Relaxed structures from a DFT study of BH3 adsorbed on α-cristobalite SiO2(101) with 2.4 OSiMe3 and 2.4 OH per nm²

They can include metastable forms and reference structures, such as a clean host or a free molecule. Learned potentials proposed many of the starting structures, and made any amorphous part.

A slab (BC12H51O64Si36), relaxed in r2SCAN+rVV10 with the first 40 atoms held:
164
Lattice="12.8567 0 0 -2.0524 12.6918 0 0 0 29" pbc="T T F"
H 7.08 2.814 5
H 3.353 5.987 5
H -0.375 9.16 5
H 8.755 12.333 5
H 1.73 0.184 5.474
H 10.859 3.357 5.474
H 7.132 6.53 5.474
H 3.405 9.703 5.474
O 5.86 1.102 6.332
O 2.133 4.275 6.332
O 11.262 7.448 6.332
O 7.535 10.621 6.332
Si 6.589 2.542 6.355
Si 2.862 5.715 6.355
Si -0.866 8.888 6.355
Si 8.264 12.061 6.355
Si 2.254 0.294 6.843
O 9.267 0.518 6.773
Si 11.383 3.467 6.843
O 5.539 3.691 6.773
Si 7.656 6.64 6.843
O 1.812 6.864 6.773
Si 3.929 9.813 6.843
O 10.941 10.037 6.773
O 0 2.816 6.898
O 9.129 5.989 6.898
O 5.402 9.162 6.898
O 1.675 12.335 6.898
Si 5.232 0.017 7.345
O 2.383 1.84 7.29
Si 1.505 3.19 7.345
O 11.512 5.013 7.29
Si 10.634 6.363 7.345
O 7.785 8.186 7.29
Si 6.907 9.536 7.345
O 4.058 11.358 7.29
O 7.806 2.577 7.414
O 4.078 5.75 7.414
O 0.351 8.923 7.414
O 9.48 12.096 7.414
Si 9.105 1.725 7.829
Si 1.645 8.063 7.833
O 10.412 2.672 7.865
Si 5.377 4.892 7.851
O 6.68 5.847 7.864
O 2.949 9.019 7.87
Si 10.78 11.235 7.857
O -0.772 12.189 7.865
O 5.287 0.627 8.838
O 1.555 3.814 8.839
O 10.686 7.012 8.822
O 6.894 10.145 8.854
O 8.875 1.133 9.303
O 5.192 4.304 9.344
O 1.397 7.431 9.293
O 10.615 10.649 9.357
O 9.477 5.167 10.194
Si 4.803 0.298 10.335
O 0.442 1.945 10.272
Si 1.083 3.427 10.335
Si 10.185 6.617 10.304
O 5.714 8.348 10.343
O 2.018 11.54 10.336
Si 6.427 9.797 10.368
O 11.069 0.609 10.671
Si 9.59 1.241 10.741
O 3.568 6.869 10.694
Si 2.087 7.494 10.745
O 3.718 1.391 10.796
O 7.325 3.783 10.838
Si 5.831 4.396 10.829
O 9.105 7.697 10.818
O -0.033 4.473 10.854
O -0.148 10.13 10.927
Si -1.659 10.725 10.868
O 5.377 10.888 10.943
O 2.229 9.046 11.204
Si 12.527 0.947 11.288
O 9.717 2.771 11.251
Si 8.845 4.131 11.267
O 5.924 5.929 11.347
O 11.428 6.622 11.33
Si 5.01 7.266 11.321
Si 1.391 10.404 11.277
O 6.036 0.336 11.366
O 2.315 3.502 11.376
O 7.694 9.824 11.366
O -1.565 12.25 11.397
O 8.677 0.407 11.754
O 4.906 3.537 11.832
Si -0.162 5.754 11.838
O 1.17 6.677 11.776
O 10.27 9.844 11.844
Si 3.581 2.611 11.851
Si 8.937 8.92 11.866
Si 5.286 12.207 11.882
O 12.443 1.571 12.779
O 8.968 4.721 12.772
O 4.891 7.786 12.845
H 12.113 2.468 12.896
O 1.571 10.893 12.871
H 8.423 5.476 13.016
H 4.289 8.507 13.091
H 1.459 11.819 13.121
O 3.361 1.985 13.314
O 8.675 8.334 13.332
O -0.351 5.262 13.354
O 5.15 11.91 13.45
H 7.675 2.382 13.607
H -0.331 8.281 13.57
H 3.465 9.948 13.784
H 6.581 6.145 13.965
H 10.851 7.895 13.968
H 1.737 8.905 13.986
H 6.156 9.74 14.021
H 6.042 1.908 14.062
B 2.291 9.964 14.073
H 9.974 1.044 14.233
C -0.984 7.865 14.34
C 7.083 1.906 14.391
H 3.677 4.892 14.353
H 7.969 11.992 14.437
H 0.846 3.42 14.513
Si 7.703 0.177 14.728
C 9.57 0.217 14.821
H 5.11 3.991 14.844
Si -0.43 6.147 14.777
C 7.186 6.388 14.842
H 1.987 6.636 14.849
Si 7.885 8.116 14.779
Si 3.128 2.526 14.88
H 0.804 1.735 15.033
H 7.946 5.618 14.992
C 6.56 9.394 14.969
C 4.048 4.136 15.05
H 2.047 10.591 15.07
C 1.305 2.693 15.184
H -0.912 8.53 15.204
H 7.16 2.538 15.281
H 10.252 5.148 15.385
H 6.968 10.258 15.493
C 1.252 6.257 15.562
H 5.724 9.011 15.559
H 6.509 6.327 15.7
H 3.389 0.241 15.802
H 9.908 0.347 15.853
C 11.237 5.206 15.854
C 3.803 1.229 16.022
H 4.888 1.155 15.97
H 11.596 4.182 15.992
H 1.607 5.305 15.952
H 3.953 4.548 16.058
H 9.597 9.306 16.113
H 3.898 11.781 16.097
H 1.121 3.014 16.213
H 9.844 7.561 16.236
C 9.088 8.341 16.181
C 4.902 12.167 16.283
H 1.214 6.971 16.39
H 5.497 11.35 16.688
H 11.127 5.655 16.843
H 6.886 0.248 17.053
H 3.538 1.467 17.055
H 8.527 8.331 17.121

A slab (BC12H51O64Si36), relaxed in r2SCAN+rVV10 with the first 40 atoms held:
164
Lattice="12.8567 0 0 -2.0524 12.6918 0 0 0 29" pbc="T T F"
H 7.08 2.814 5
H 3.353 5.987 5
H -0.375 9.16 5
H 8.755 12.333 5
H 1.73 0.184 5.474
H 10.859 3.357 5.474
H 7.132 6.53 5.474
H 3.405 9.703 5.474
O 5.86 1.102 6.332
O 2.133 4.275 6.332
O 11.262 7.448 6.332
O 7.535 10.621 6.332
Si 6.589 2.542 6.355
Si 2.862 5.715 6.355
Si -0.866 8.888 6.355
Si 8.264 12.061 6.355
Si 2.254 0.294 6.843
O 9.267 0.518 6.773
Si 11.383 3.467 6.843
O 5.539 3.691 6.773
Si 7.656 6.64 6.843
O 1.812 6.864 6.773
Si 3.929 9.813 6.843
O 10.941 10.037 6.773
O 0 2.816 6.898
O 9.129 5.989 6.898
O 5.402 9.162 6.898
O 1.675 12.335 6.898
Si 5.232 0.017 7.345
O 2.383 1.84 7.29
Si 1.505 3.19 7.345
O 11.512 5.013 7.29
Si 10.634 6.363 7.345
O 7.785 8.186 7.29
Si 6.907 9.536 7.345
O 4.058 11.358 7.29
O 7.806 2.577 7.414
O 4.078 5.75 7.414
O 0.351 8.923 7.414
O 9.48 12.096 7.414
Si 9.103 1.72 7.842
Si 5.376 4.891 7.847
Si 1.648 8.07 7.834
O 10.412 2.668 7.866
O 6.682 5.842 7.865
O 2.957 9.015 7.865
Si 10.777 11.234 7.852
O -0.777 12.193 7.867
O 5.291 0.627 8.842
O 10.677 6.995 8.83
O 6.971 10.156 8.837
O 1.495 3.803 8.857
O 8.887 1.12 9.319
O 5.168 4.295 9.331
O 1.412 7.487 9.314
O 10.586 10.636 9.342
O 9.65 5.051 10.242
O 5.924 8.196 10.214
O 2.111 11.391 10.206
Si 4.846 0.162 10.322
O 0.493 1.897 10.337
Si 10.272 6.541 10.325
Si 6.535 9.69 10.319
Si 1.14 3.382 10.377
O 3.651 6.947 10.585
O 11.08 0.589 10.682
O 7.382 3.792 10.687
Si 2.156 7.523 10.742
Si 9.565 1.152 10.783
Si 5.866 4.324 10.79
O -0.106 10.082 10.781
Si -1.615 10.645 10.823
O 3.742 1.193 10.891
O 9.159 7.547 10.917
O 5.4 10.691 10.879
O 0.044 4.345 11.087
Si 5.107 7.232 11.227
O 6.099 0.173 11.337
Si 12.552 0.849 11.257
O 2.452 3.421 11.31
Si 8.866 4.069 11.269
O 11.574 6.597 11.274
O 7.784 9.74 11.334
Si 1.398 10.412 11.285
O 9.648 2.659 11.359
O 5.889 5.829 11.391
O 2.219 9.02 11.357
O -1.542 12.17 11.386
O 8.699 0.205 11.743
O 1.329 6.568 11.73
Si 3.669 2.495 11.847
O 5.034 3.355 11.772
O 10.356 9.734 11.807
Si 5.313 11.99 11.844
Si -0.055 5.755 11.896
Si 9.009 8.841 11.887
O 4.998 7.874 12.708
O 12.492 1.516 12.793
O 8.858 4.684 12.766
H 4.683 8.778 12.814
O 1.448 11.059 12.772
H 12.377 2.472 12.873
H 8.496 5.564 12.903
H 1.083 11.94 12.906
H 0.055 8.602 13.26
O 3.409 1.998 13.352
O 8.73 8.324 13.37
O 5.143 11.489 13.357
H 9.275 12.35 13.356
O -0.264 5.527 13.475
B 11.565 0.696 13.928
H 6.004 1.55 13.946
H 11.298 8.314 13.899
H 7.758 1.784 13.961
H 10.609 1.414 14.073
H 2.481 6.898 14.128
C -0.499 8.292 14.149
H 4.161 4.912 14.204
H 1.115 3.83 14.323
C 6.914 1.372 14.522
H 6.284 9.602 14.632
H 5.442 3.824 14.737
Si 0.077 6.617 14.712
Si 5.161 12.253 14.846
H 12.278 0.574 14.888
Si 3.256 2.688 14.866
C 4.418 4.145 14.939
H 5.841 7.923 14.926
H -0.316 9.052 14.914
H 7.606 11.903 14.921
H 7.544 5.83 14.988
C 1.907 6.712 15.038
Si 8.291 8.185 14.965
H 0.853 2.255 15.095
C 1.477 3.153 15.097
H 9.305 5.886 15.066
C 6.529 8.716 15.216
H 2.866 11.447 15.313
C 8.393 6.377 15.408
H 6.847 1.937 15.455
H 2.299 5.813 15.511
H 9.559 10.227 15.561
H 2.094 7.55 15.718
C 6.826 12.069 15.666
C 3.833 11.384 15.815
H 4.401 4.617 15.925
H 4.098 10.326 15.893
H 3.08 0.506 16.001
C 9.442 9.229 15.99
H 4.728 1.126 16.131
C 3.678 1.409 16.142
H 1.331 3.647 16.061
H 10.434 8.786 16.081
H 9.139 0.298 16.192
C -0.792 6.019 16.242
H 10.999 6.246 16.241
H 6.362 8.948 16.271
H -0.682 4.939 16.355
H 6.857 11.248 16.382
H 8.339 6.256 16.494
H 3.725 11.775 16.829
H 9.037 9.347 16.998
H 3.445 1.8 17.136
H -0.355 6.494 17.125

A slab (BC12H51O64Si36), relaxed in r2SCAN+rVV10 with the first 40 atoms held:
164
Lattice="12.8567 0 0 -2.0524 12.6918 0 0 0 29" pbc="T T F"
H 7.08 2.814 5
H 3.353 5.987 5
H -0.375 9.16 5
H 8.755 12.333 5
H 1.73 0.184 5.474
H 10.859 3.357 5.474
H 7.132 6.53 5.474
H 3.405 9.703 5.474
O 5.86 1.102 6.332
O 2.133 4.275 6.332
O 11.262 7.448 6.332
O 7.535 10.621 6.332
Si 6.589 2.542 6.355
Si 2.862 5.715 6.355
Si -0.866 8.888 6.355
Si 8.264 12.061 6.355
Si 2.254 0.294 6.843
O 9.267 0.518 6.773
Si 11.383 3.467 6.843
O 5.539 3.691 6.773
Si 7.656 6.64 6.843
O 1.812 6.864 6.773
Si 3.929 9.813 6.843
O 10.941 10.037 6.773
O 0 2.816 6.898
O 9.129 5.989 6.898
O 5.402 9.162 6.898
O 1.675 12.335 6.898
Si 5.232 0.017 7.345
O 2.383 1.84 7.29
Si 1.505 3.19 7.345
O 11.512 5.013 7.29
Si 10.634 6.363 7.345
O 7.785 8.186 7.29
Si 6.907 9.536 7.345
O 4.058 11.358 7.29
O 7.806 2.577 7.414
O 4.078 5.75 7.414
O 0.351 8.923 7.414
O 9.48 12.096 7.414
Si 9.103 1.72 7.841
Si 5.376 4.891 7.847
Si 1.648 8.07 7.835
O 10.412 2.669 7.866
O 6.682 5.843 7.865
O 2.957 9.015 7.865
Si 10.777 11.234 7.852
O -0.777 12.194 7.867
O 5.29 0.627 8.842
O 10.677 6.996 8.83
O 6.969 10.156 8.837
O 1.496 3.804 8.857
O 8.888 1.12 9.319
O 5.169 4.294 9.331
O 1.412 7.487 9.314
O 10.587 10.636 9.342
O 9.652 5.051 10.244
O 5.926 8.196 10.217
O 2.114 11.39 10.206
Si 4.848 0.161 10.323
O 0.495 1.896 10.333
Si 10.274 6.542 10.325
Si 6.536 9.69 10.321
Si 1.142 3.381 10.376
O 3.652 6.946 10.583
O 11.083 0.589 10.68
O 7.385 3.791 10.687
Si 2.157 7.521 10.741
Si 9.568 1.152 10.782
Si 5.868 4.323 10.789
O -0.104 10.082 10.78
Si -1.614 10.645 10.823
O 3.742 1.19 10.894
O 9.162 7.548 10.918
O 5.402 10.689 10.885
O 0.046 4.344 11.087
Si 5.108 7.23 11.228
O 6.102 0.174 11.335
Si 12.554 0.849 11.255
O 2.455 3.419 11.309
Si 8.868 4.068 11.269
O 11.577 6.597 11.272
O 7.787 9.742 11.332
Si 1.399 10.411 11.285
O 9.651 2.659 11.359
O 5.89 5.827 11.391
O 2.22 9.019 11.357
O -1.54 12.17 11.385
O 8.702 0.205 11.742
O 1.332 6.566 11.73
Si 3.671 2.494 11.848
O 5.037 3.352 11.77
O 10.357 9.735 11.808
Si 5.315 11.992 11.846
Si -0.053 5.755 11.895
Si 9.01 8.842 11.887
O 4.995 7.869 12.71
O 12.497 1.519 12.79
O 8.859 4.682 12.767
H 4.678 8.772 12.816
O 1.449 11.057 12.771
H 12.376 2.475 12.868
H 8.495 5.561 12.906
H 1.081 11.936 12.907
H 0.05 8.601 13.262
O 3.414 2.001 13.354
O 8.729 8.325 13.37
O 5.144 11.499 13.361
H 9.274 12.356 13.354
O -0.265 5.526 13.473
B 11.582 0.695 13.931
H 6.021 1.571 13.939
H 11.291 8.311 13.896
H 7.778 1.795 13.951
H 10.635 1.42 14.098
H 2.474 6.905 14.138
C -0.506 8.29 14.15
H 4.155 4.928 14.18
H 1.115 3.832 14.325
C 6.931 1.39 14.515
H 6.285 9.617 14.622
H 5.443 3.848 14.711
Si 0.07 6.615 14.712
Si 5.168 12.271 14.846
H 12.31 0.558 14.879
Si 3.265 2.704 14.864
C 4.42 4.167 14.918
H 5.831 7.941 14.924
H -0.326 9.049 14.915
H 7.612 11.909 14.922
H 7.515 5.838 14.979
C 1.899 6.714 15.046
Si 8.283 8.186 14.964
H 0.865 2.255 15.097
C 1.482 3.157 15.099
H 9.276 5.877 15.07
C 6.524 8.732 15.211
H 2.87 11.477 15.32
H 6.869 1.959 15.446
C 8.367 6.377 15.405
H 2.292 5.814 15.516
H 9.563 10.218 15.565
H 2.08 7.55 15.729
C 6.832 12.081 15.666
C 3.837 11.412 15.82
H 4.409 4.645 15.901
H 4.098 10.352 15.9
H 3.108 0.533 16.024
C 9.439 9.219 15.993
H 4.753 1.165 16.137
H 1.334 3.649 16.063
H 10.428 8.77 16.084
H 9.15 0.311 16.19
C 3.701 1.441 16.151
C -0.806 6.013 16.238
H 10.983 6.228 16.225
H 6.358 8.969 16.265
H -0.685 4.934 16.355
H 6.859 11.263 16.385
H 8.303 6.257 16.491
H 3.733 11.806 16.833
H 9.033 9.339 17.001
H 3.472 1.843 17.142
H -0.382 6.495 17.122

A slab (BC12H51O64Si36), relaxed in r2SCAN+rVV10 with the first 40 atoms held:
164
Lattice="12.8567 0 0 -2.0524 12.6918 0 0 0 29" pbc="T T F"
H 7.08 2.814 5
H 3.353 5.987 5
H -0.375 9.16 5
H 8.755 12.333 5
H 1.73 0.184 5.474
H 10.859 3.357 5.474
H 7.132 6.53 5.474
H 3.405 9.703 5.474
O 5.86 1.102 6.332
O 2.133 4.275 6.332
O 11.262 7.448 6.332
O 7.535 10.621 6.332
Si 6.589 2.542 6.355
Si 2.862 5.715 6.355
Si -0.866 8.888 6.355
Si 8.264 12.061 6.355
Si 2.254 0.294 6.843
O 9.267 0.518 6.773
Si 11.383 3.467 6.843
O 5.539 3.691 6.773
Si 7.656 6.64 6.843
O 1.812 6.864 6.773
Si 3.929 9.813 6.843
O 10.941 10.037 6.773
O 0 2.816 6.898
O 9.129 5.989 6.898
O 5.402 9.162 6.898
O 1.675 12.335 6.898
Si 5.232 0.017 7.345
O 2.383 1.84 7.29
Si 1.505 3.19 7.345
O 11.512 5.013 7.29
Si 10.634 6.363 7.345
O 7.785 8.186 7.29
Si 6.907 9.536 7.345
O 4.058 11.358 7.29
O 7.806 2.577 7.414
O 4.078 5.75 7.414
O 0.351 8.923 7.414
O 9.48 12.096 7.414
Si 9.107 1.723 7.834
Si 5.377 4.891 7.85
Si 1.648 8.066 7.837
Si 10.774 11.238 7.843
O 10.411 2.674 7.863
O 6.681 5.846 7.864
O 2.952 9.021 7.868
O -0.771 12.184 7.867
O 1.52 3.803 8.849
O 10.689 7.008 8.826
O 6.933 10.154 8.845
O 5.281 0.596 8.857
O 8.92 1.117 9.309
O 5.196 4.295 9.338
O 1.435 7.465 9.315
O 10.533 10.648 9.327
O 9.707 5.017 10.189
O 0.65 1.814 10.309
Si 10.324 6.505 10.316
O 5.966 8.198 10.281
Si 4.945 0.165 10.379
Si 1.212 3.328 10.366
Si 6.579 9.689 10.354
O 2.252 11.364 10.355
O 11.2 0.614 10.594
O 3.69 6.965 10.607
O -0.085 10.103 10.575
Si 9.683 1.149 10.729
O 7.436 3.793 10.671
Si 2.169 7.461 10.749
Si 5.915 4.318 10.788
Si -1.606 10.631 10.767
O 3.83 1.159 10.981
O 9.212 7.479 10.961
O 5.484 10.67 11.024
O 0.082 4.258 11.063
Si 8.929 4.05 11.233
O 11.644 6.535 11.24
Si 1.368 10.341 11.216
O 6.264 0.221 11.3
Si 12.643 0.853 11.284
O 9.722 2.648 11.335
O 2.546 3.423 11.263
Si 5.142 7.221 11.274
O 7.898 9.732 11.279
O 5.934 5.819 11.399
O 2.152 8.957 11.39
O -1.504 12.117 11.417
O 8.879 0.173 11.709
O 1.379 6.467 11.724
O 5.109 3.342 11.78
O 10.455 9.665 11.775
Si 3.73 2.505 11.879
Si -0.014 5.659 11.877
Si 9.079 8.81 11.877
Si 5.447 12.043 11.89
O 8.955 4.678 12.726
O 1.068 10.966 12.739
O 12.543 1.437 12.791
O 5.032 7.816 12.775
H 0.415 11.681 12.786
H 12.207 2.329 12.922
H 8.485 5.501 12.888
H 4.591 8.66 12.927
H 0.026 8.459 13.3
O 3.432 2.089 13.391
O -0.249 5.409 13.445
O 8.783 8.371 13.38
O 5.332 11.742 13.455
H 7.865 2.177 13.604
H 2.973 10.189 13.664
H 11.224 8.2 13.841
H 2.618 12.176 13.867
H 6.183 1.78 13.977
B 2.186 11.057 13.959
H 3.998 5.039 14.14
H 10.113 0.326 14.247
C -0.591 8.158 14.152
C 7.204 1.75 14.363
H 2.359 6.874 14.388
H 6.442 9.87 14.408
H 1.031 3.679 14.496
H 7.03 6.029 14.501
H 5.37 4.057 14.653
Si -0.059 6.474 14.729
Si 7.715 0.007 14.786
Si 3.308 2.763 14.908
C 4.336 4.32 14.889
Si 8.188 8.165 14.916
H -0.434 8.908 14.931
H 8.686 5.693 15.049
H 1.553 10.835 14.961
H 5.744 8.43 15.137
C 7.498 12.667 15.115
H 0.984 2.057 15.191
H 7.258 2.405 15.237
C 1.497 3.022 15.232
C 7.83 6.357 15.173
C 1.723 6.61 15.236
C 6.603 9.101 15.163
H 7.856 11.667 15.366
H 2.114 5.699 15.685
H 10.712 5.739 15.85
H 4.334 4.827 15.857
H 9.742 9.828 15.884
H 3.529 0.581 16.048
H 9.794 0.633 15.954
H 1.817 7.416 15.97
H 3.65 11.952 16.013
H 5.045 1.475 16.122
C 11.769 5.78 16.112
H 10.374 8.199 16.123
C 9.463 8.796 16.117
H 6.621 9.59 16.139
C 3.962 1.575 16.173
H 1.33 3.447 16.225
H 7.452 6.216 16.19
C 4.717 12.011 16.229
H -0.764 4.762 16.343
H 5.059 11.007 16.479
H -0.987 6.377 17.022
H 9.048 8.786 17.128
H 4.851 12.641 17.112
H 3.706 1.933 17.175

A slab (BC12H51O64Si36), relaxed in r2SCAN+rVV10 with the first 40 atoms held:
164
Lattice="12.8567 0 0 -2.0524 12.6918 0 0 0 29" pbc="T T F"
H 7.08 2.814 5
H 3.353 5.987 5
H -0.375 9.16 5
H 8.755 12.333 5
H 1.73 0.184 5.474
H 10.859 3.357 5.474
H 7.132 6.53 5.474
H 3.405 9.703 5.474
O 5.86 1.102 6.332
O 2.133 4.275 6.332
O 11.262 7.448 6.332
O 7.535 10.621 6.332
Si 6.589 2.542 6.355
Si 2.862 5.715 6.355
Si -0.866 8.888 6.355
Si 8.264 12.061 6.355
Si 2.254 0.294 6.843
O 9.267 0.518 6.773
Si 11.383 3.467 6.843
O 5.539 3.691 6.773
Si 7.656 6.64 6.843
O 1.812 6.864 6.773
Si 3.929 9.813 6.843
O 10.941 10.037 6.773
O 0 2.816 6.898
O 9.129 5.989 6.898
O 5.402 9.162 6.898
O 1.675 12.335 6.898
Si 5.232 0.017 7.345
O 2.383 1.84 7.29
Si 1.505 3.19 7.345
O 11.512 5.013 7.29
Si 10.634 6.363 7.345
O 7.785 8.186 7.29
Si 6.907 9.536 7.345
O 4.058 11.358 7.29
O 7.806 2.577 7.414
O 4.078 5.75 7.414
O 0.351 8.923 7.414
O 9.48 12.096 7.414
Si 9.104 1.723 7.835
Si 5.376 4.892 7.847
Si 1.649 8.069 7.84
O 10.411 2.671 7.866
O 6.681 5.845 7.866
O 2.957 9.016 7.865
Si 10.777 11.234 7.854
O -0.774 12.19 7.866
O 5.276 0.638 8.834
O 10.68 7.003 8.827
O 6.934 10.151 8.847
O 1.526 3.794 8.851
O 8.883 1.13 9.314
O 5.176 4.299 9.334
O 1.432 7.486 9.325
O 10.582 10.633 9.341
O 9.594 5.076 10.204
O 2.094 11.427 10.241
Si 4.822 0.202 10.319
O 0.472 1.9 10.324
Si 10.236 6.558 10.312
O 5.851 8.242 10.261
Si 6.497 9.721 10.342
Si 1.113 3.381 10.36
O 11.085 0.585 10.674
O 7.364 3.769 10.737
O 3.62 6.933 10.695
Si 9.591 1.179 10.759
Si 5.855 4.333 10.801
Si 2.128 7.537 10.778
O -0.119 10.085 10.793
Si -1.626 10.665 10.825
O 3.721 1.244 10.871
O 9.122 7.578 10.88
O 5.394 10.745 10.937
O 0.015 4.412 10.95
O 6.092 0.247 11.311
Si 12.544 0.881 11.31
O 9.68 2.69 11.338
O 2.398 3.449 11.337
Si 8.864 4.082 11.256
O 11.508 6.607 11.301
Si 5.095 7.235 11.28
O 7.754 9.759 11.35
Si 1.378 10.43 11.303
O 5.914 5.846 11.384
O 2.214 9.046 11.364
O -1.55 12.181 11.388
O 8.708 0.268 11.745
Si 3.626 2.528 11.849
O 4.984 3.404 11.787
O 1.255 6.627 11.772
O 10.332 9.752 11.808
Si 5.302 12.084 11.845
Si -0.098 5.747 11.856
Si 8.988 8.854 11.871
O 8.898 4.719 12.746
O 12.46 1.439 12.827
O 5.053 7.84 12.786
O 1.414 11.061 12.798
H 8.417 5.539 12.896
H 4.662 8.709 12.916
H 1.056 11.944 12.93
H 11.993 2.258 13.019
O 3.385 1.999 13.348
O -0.309 5.377 13.405
O 8.727 8.323 13.359
O 5.121 11.716 13.4
H -0.02 8.449 13.545
H 7.581 2.169 13.602
H 5.902 1.743 13.936
H 11.126 8.161 13.862
H 3.769 4.983 14.151
H 6.427 9.912 14.25
H 9.814 0.587 14.312
C 6.914 1.717 14.341
H 6.725 6.101 14.265
C -0.732 8.076 14.287
H 10.474 2.985 14.402
H 0.876 3.556 14.408
H 5.18 4.06 14.667
Si 5.409 12.673 14.739
Si -0.267 6.342 14.765
H 2.157 6.793 14.75
Si 3.16 2.675 14.857
C 4.131 4.265 14.892
Si 8.038 8.111 14.853
H 0.845 1.909 15.032
H 8.254 5.596 15.021
C 7.465 6.349 15.033
C 9.289 0.06 15.115
C 1.337 2.879 15.129
H -0.672 8.748 15.147
C 6.569 9.229 15.086
H 6.948 2.354 15.228
H 5.652 8.647 15.197
H 7.721 11.783 15.241
H 10.417 5.426 15.48
C 1.442 6.424 15.49
B 10.407 2.797 15.577
H 3.398 11.775 15.839
H 4.086 4.752 15.869
H 1.802 5.467 15.862
C 11.41 5.486 15.93
H 3.363 0.487 15.986
H 6.949 6.26 15.994
H 9.669 9.561 16.014
H 6.7 9.828 15.989
H 9.431 0.614 16.051
H 4.869 1.397 16.143
C 3.785 1.484 16.138
H 1.135 3.256 16.135
H 11.795 4.469 16.085
C 4.443 11.904 16.128
H 11.312 2.293 16.164
H 9.41 3.1 16.157
H 10.155 7.871 16.161
C 9.298 8.542 16.153
H 1.441 7.132 16.324
H 4.839 10.921 16.381
H 11.319 5.951 16.913
H 4.469 12.522 17.029
H 3.472 1.821 17.13
H 8.825 8.494 17.138

A slab (BC12H51O64Si36), relaxed in r2SCAN+rVV10 with the first 40 atoms held:
164
Lattice="12.8567 0 0 -2.0524 12.6918 0 0 0 29" pbc="T T F"
H 7.08 2.814 5
H 3.353 5.987 5
H -0.375 9.16 5
H 8.755 12.333 5
H 1.73 0.184 5.474
H 10.859 3.357 5.474
H 7.132 6.53 5.474
H 3.405 9.703 5.474
O 5.86 1.102 6.332
O 2.133 4.275 6.332
O 11.262 7.448 6.332
O 7.535 10.621 6.332
Si 6.589 2.542 6.355
Si 2.862 5.715 6.355
Si -0.866 8.888 6.355
Si 8.264 12.061 6.355
Si 2.254 0.294 6.843
O 9.267 0.518 6.773
Si 11.383 3.467 6.843
O 5.539 3.691 6.773
Si 7.656 6.64 6.843
O 1.812 6.864 6.773
Si 3.929 9.813 6.843
O 10.941 10.037 6.773
O 0 2.816 6.898
O 9.129 5.989 6.898
O 5.402 9.162 6.898
O 1.675 12.335 6.898
Si 5.232 0.017 7.345
O 2.383 1.84 7.29
Si 1.505 3.19 7.345
O 11.512 5.013 7.29
Si 10.634 6.363 7.345
O 7.785 8.186 7.29
Si 6.907 9.536 7.345
O 4.058 11.358 7.29
O 7.806 2.577 7.414
O 4.078 5.75 7.414
O 0.351 8.923 7.414
O 9.48 12.096 7.414
Si 9.107 1.724 7.833
Si 5.375 4.892 7.849
Si 1.646 8.068 7.838
O 10.411 2.673 7.866
O 6.68 5.845 7.866
O 2.957 9.013 7.867
Si 10.778 11.234 7.851
O -0.774 12.189 7.865
O 5.291 0.635 8.833
O 1.534 3.797 8.846
O 10.707 6.998 8.826
O 6.903 10.137 8.863
O 8.906 1.125 9.31
O 5.175 4.305 9.34
O 1.395 7.492 9.319
O 10.58 10.629 9.335
O 9.536 5.12 10.2
O 2.06 11.444 10.231
Si 4.787 0.22 10.305
O 0.455 1.918 10.308
Si 10.223 6.581 10.305
O 5.798 8.271 10.318
Si 1.085 3.405 10.351
Si 6.468 9.74 10.373
O 3.572 6.916 10.663
O 11.068 0.588 10.765
Si 9.585 1.214 10.768
O 3.689 1.288 10.801
O 7.334 3.789 10.787
Si 5.825 4.351 10.82
Si 2.087 7.538 10.771
O 9.119 7.644 10.808
O -0.129 10.078 10.802
Si -1.627 10.684 10.818
O -0.008 4.463 10.884
O 5.384 10.78 10.991
O 6.029 0.26 11.335
Si 12.555 0.909 11.322
O 9.665 2.731 11.314
O 2.355 3.472 11.348
Si 8.844 4.118 11.267
O 11.456 6.61 11.342
Si 5.023 7.238 11.292
O 2.215 9.052 11.349
Si 1.369 10.434 11.298
O -1.531 12.206 11.35
O 5.872 5.868 11.397
O 7.731 9.774 11.379
O 8.659 0.332 11.74
Si 3.584 2.538 11.823
O 4.94 3.422 11.798
O 1.204 6.661 11.782
O 10.317 9.801 11.815
Si -0.131 5.746 11.86
Si 8.992 8.875 11.85
Si 5.265 12.138 11.863
O 12.554 1.585 12.786
O 8.907 4.742 12.764
O 4.892 7.824 12.804
O 1.423 11.062 12.793
H 8.492 5.596 12.917
H 4.309 8.581 12.92
H 1.098 11.958 12.928
O 3.35 1.934 13.293
O 8.784 8.266 13.32
H 11.773 1.54 13.353
O -0.31 5.32 13.395
O 5.117 11.886 13.458
H 7.904 2.438 13.637
H 6.217 1.913 13.71
H 0.018 8.379 13.711
H 11.146 8.096 13.927
H 6.154 9.573 13.963
H 6.56 6.261 14.1
H 10.229 1.551 14.184
H 7.206 12.578 14.199
C 7.163 1.927 14.254
H 3.71 4.805 14.378
C -0.735 7.976 14.396
H 0.862 3.274 14.592
Si 7.727 0.211 14.656
H 5.165 3.907 14.793
Si -0.32 6.207 14.803
Si 8.011 8.163 14.785
Si 3.182 2.435 14.871
C 7.227 6.48 14.938
H 2.114 6.617 14.885
C 6.751 9.513 14.869
H 9.608 11.945 14.927
B 9.919 0.69 14.977
C 4.112 4.04 15.047
H 7.957 5.673 15.033
H 7.263 10.466 15.005
H 0.895 1.613 15.166
H 7.043 2.518 15.164
C 1.376 2.588 15.268
H -0.715 8.597 15.294
H 10.321 5.316 15.44
C 1.372 6.218 15.58
H 3.425 0.134 15.738
H 4.984 0.957 15.707
H 6.072 9.368 15.712
C 8.997 12.483 15.658
H 9.126 1.183 15.77
H 6.61 6.461 15.841
C 3.924 1.089 15.92
H 1.702 5.231 15.9
C 11.312 5.333 15.898
H 11.628 4.294 16.023
H 9.758 9.383 16.038
H 4.056 4.435 16.064
H 4.301 11.518 16.149
H 11.728 0.438 16.221
H 9.979 7.64 16.229
C 9.235 8.432 16.16
H 1.231 2.932 16.296
C 5.168 12.167 16.278
H 8.607 11.747 16.366
H 1.362 6.87 16.459
H 5.975 11.581 16.717
H 11.232 5.781 16.891
H 6.966 0.268 16.983
H 3.824 1.317 16.985
H 8.696 8.469 17.111
